Relaxed structures: P-3m1 Ag2F(10-10) on P213 RhSi(100)

5 cells of Ag2F(10-10) on 4 of RhSi(100), with [1-21-3] along [011]; the film is strained by +3.5% and −0.4% in the plane and −1.9% along its normal. The learned potential PET-MAD placed the film on the substrate, for up to three pairs of terminations. DFT then relaxed up to 6 Å on each side of the interface, with the rest of the substrate held and the rest of the film rigid, and the same atoms of each slab alone.

The interface (50 Ag, 25 F, 40 Rh and 40 Si atoms), relaxed in r2SCAN+rVV10:
155
Lattice="4.6776 4.6776 0 -9.3552 9.3552 0 0 0 38.4" pbc="T T F"
Si -0.51 1.924 7.612
Rh 1.879 2.722 7.63
Si -5.188 6.602 7.612
Si -0.51 6.602 7.612
Rh -2.799 7.4 7.63
Rh 1.879 7.4 7.63
Si -5.188 11.28 7.612
Rh -2.799 12.078 7.63
Si -2.75 5.088 8.277
Si 1.928 5.088 8.277
Si -7.427 9.765 8.277
Si -2.75 9.765 8.277
Rh -0.437 4.27 8.411
Rh 4.241 4.27 8.411
Rh -5.114 8.947 8.411
Rh -0.437 8.947 8.411
Si -1.905 2.77 9.827
Si -6.582 7.448 9.827
Si -1.905 7.448 9.827
Si -6.582 12.125 9.827
Rh 0.424 1.891 9.881
Rh -4.253 6.569 9.881
Rh 0.424 6.569 9.881
Rh -4.253 11.246 9.881
Si -4.247 4.249 10.685
Si 0.431 4.249 10.685
Rh -1.906 5.128 10.719
Rh 2.772 5.128 10.719
Si -8.924 8.927 10.685
Si -4.247 8.927 10.685
Rh -6.584 9.805 10.719
Rh -1.906 9.805 10.719
Si -0.439 1.909 12.167
Rh -2.784 2.797 12.153
Rh 1.894 2.797 12.153
Si -5.116 6.587 12.167
Si -0.439 6.587 12.167
Rh -7.461 7.474 12.153
Rh -2.784 7.474 12.153
Si -5.116 11.264 12.167
Rh -0.451 4.235 13.046
Rh 4.225 4.231 13.029
Si -2.772 5.108 13.021
Si 1.899 5.112 13.018
Rh -5.12 8.897 13.03
Rh -0.445 8.899 13.047
Si -7.46 9.79 12.998
Si -2.772 9.78 13.021
Rh 0.438 1.896 14.471
Si -1.906 2.781 14.513
Si 2.764 2.785 14.489
Rh -4.231 6.551 14.476
Rh 0.453 6.566 14.491
Si -6.586 7.431 14.474
Si -1.917 7.456 14.508
Rh -4.245 11.225 14.465
Rh -6.59 9.811 15.301
Si -4.249 13.585 15.322
Si -4.252 4.255 15.393
Si 0.432 4.263 15.398
Rh -1.888 5.141 15.378
Rh 2.792 5.138 15.363
Si -4.286 8.921 15.387
Rh -1.914 9.803 15.357
Rh 1.885 2.781 16.786
Si -5.152 6.635 16.812
Si -0.442 6.659 16.843
Rh 1.911 7.438 16.814
Rh -2.84 7.484 16.802
Rh -2.794 12.105 16.753
Si -0.425 2.005 16.879
Si -5.081 11.294 16.869
Si -7.573 9.838 17.465
Si -2.839 5.061 17.62
Rh -5.247 9.043 17.621
Rh -0.423 8.968 17.626
Rh -5.104 13.594 17.6
Rh -0.419 4.364 17.722
Si 1.943 5.034 17.658
Si -2.891 9.77 17.672
Ag -1.85 6.612 19.321
Ag -4.558 6.951 19.28
F -2.823 9.996 19.32
Ag 0.876 6.486 19.366
Ag -0.906 1.415 19.473
Ag -7.856 8.384 19.492
Ag 2.804 3.453 19.892
F -5.525 9.491 19.887
F -0.528 8.486 19.975
F 0.977 2.226 20.428
F -2.193 3.044 20.446
Ag -0.171 4.243 20.684
Ag -4.381 11.207 21.027
Ag -3.21 4.97 21.051
Ag -1.305 10.425 21.216
Ag -4.683 13.899 21.776
Ag 1.916 5.54 21.894
Ag -3.792 7.446 21.901
Ag -6.613 8.307 21.917
Ag -0.938 6.509 21.964
F -1.879 8.638 22.622
F -0.845 1.998 22.664
F 0.938 7.779 22.674
F -4.616 9.506 22.66
F -7.364 10.409 22.71
Ag 1.086 3.221 23.296
Ag -1.683 4.156 23.441
Ag -5.545 11.712 23.512
Ag -4.525 5.166 23.591
Ag -2.737 10.799 23.566
Ag 3.157 4.92 24.383
Ag 0.398 5.804 24.378
Ag -2.406 6.776 24.416
Ag -5.251 7.741 24.428
Ag -8.098 8.703 24.393
F 0.436 1.47 25.178
F -2.371 2.406 25.178
F -0.5 8.019 25.178
F -3.306 8.954 25.178
F -6.113 9.89 25.178
Ag 2.47 2.693 26.026
Ag -0.337 3.629 26.026
Ag -3.143 4.564 26.026
Ag -1.272 10.177 26.026
Ag -4.079 11.113 26.026
Ag 1.753 5.318 26.931
Ag -1.054 6.253 26.931
Ag -3.86 7.189 26.931
Ag -6.667 8.124 26.931
Ag -4.796 13.737 26.931
F -1.016 1.666 27.957
F 0.855 7.279 27.957
F -1.952 8.215 27.957
F -4.758 9.15 27.957
F -7.565 10.086 27.957
Ag 1.013 3.006 28.409
Ag -1.793 3.941 28.409
Ag -4.6 4.877 28.409
Ag -2.729 10.49 28.409
Ag -5.536 11.425 28.409
Ag 3.039 4.409 29.727
Ag 0.232 5.345 29.727
Ag -2.574 6.28 29.727
Ag -5.381 7.216 29.727
Ag -3.51 12.829 29.727
Ag -0.603 2.833 30.654
Ag -3.409 3.769 30.654
Ag -1.538 9.382 30.654
Ag -4.345 10.317 30.654
Ag -7.152 11.253 30.654
F 0.234 0.661 30.817
F 2.105 6.274 30.817
F -0.701 7.209 30.817
F -3.508 8.145 30.817
F -6.314 9.08 30.817

The strained slab of P-3m1 Ag2F(10-10) alone (50 Ag and 25 F atoms), relaxed in r2SCAN+rVV10:
75
Lattice="4.6776 4.6776 0 -9.3552 9.3552 0 0 0 25.6" pbc="T T F"
F 0.785 2.392 7.202
F -2.025 3.32 7.204
F -0.152 8.937 7.202
F -2.958 9.873 7.201
F -5.766 10.809 7.203
Ag 3.493 5.835 7.418
Ag 0.681 6.769 7.418
Ag -2.123 7.707 7.418
Ag -4.929 8.643 7.419
Ag -7.736 9.58 7.42
Ag 2.654 3.329 8.293
Ag -0.154 4.262 8.295
Ag -2.958 5.198 8.288
Ag -5.765 6.135 8.289
Ag -3.893 11.749 8.289
Ag -0.009 0.017 9.66
Ag 1.863 5.632 9.659
Ag -0.946 6.566 9.659
Ag -3.751 7.499 9.658
Ag -6.557 8.436 9.659
F -0.799 2.311 10.017
F 1.072 7.921 10.022
F -1.735 8.857 10.019
F -4.542 9.792 10.02
F -7.348 10.727 10.022
Ag 1.097 3.307 11.041
Ag -1.711 4.242 11.042
Ag -4.517 5.176 11.041
Ag -2.647 10.789 11.041
Ag -5.452 11.725 11.041
Ag 3.173 4.889 12.051
Ag 0.366 5.825 12.05
Ag -2.441 6.761 12.051
Ag -5.247 7.696 12.05
Ag -8.053 8.631 12.05
F 0.439 1.433 12.768
F -2.368 2.368 12.768
F -0.497 7.981 12.768
F -3.303 8.917 12.768
F -6.11 9.852 12.768
Ag 2.473 2.656 13.617
Ag -0.333 3.591 13.617
Ag -3.14 4.527 13.617
Ag -1.269 10.14 13.617
Ag -4.075 11.075 13.617
Ag 1.756 5.28 14.522
Ag -1.051 6.216 14.522
Ag -3.857 7.151 14.522
Ag -6.664 8.087 14.522
Ag -4.793 13.7 14.522
F -1.013 1.629 15.548
F 0.858 7.242 15.548
F -1.949 8.177 15.548
F -4.755 9.113 15.548
F -7.562 10.048 15.548
Ag 1.016 2.968 16
Ag -1.79 3.904 16
Ag -4.597 4.839 16
Ag -2.726 10.452 16
Ag -5.532 11.388 16
Ag 3.042 4.372 17.317
Ag 0.235 5.307 17.317
Ag -2.571 6.243 17.317
Ag -5.378 7.178 17.317
Ag -3.507 12.791 17.317
Ag -0.6 2.796 18.244
Ag -3.406 3.731 18.244
Ag -1.535 9.344 18.244
Ag -4.342 10.28 18.244
Ag -7.148 11.215 18.244
F 0.238 0.623 18.408
F 2.108 6.236 18.408
F -0.698 7.172 18.408
F -3.505 8.107 18.408
F -6.311 9.043 18.408
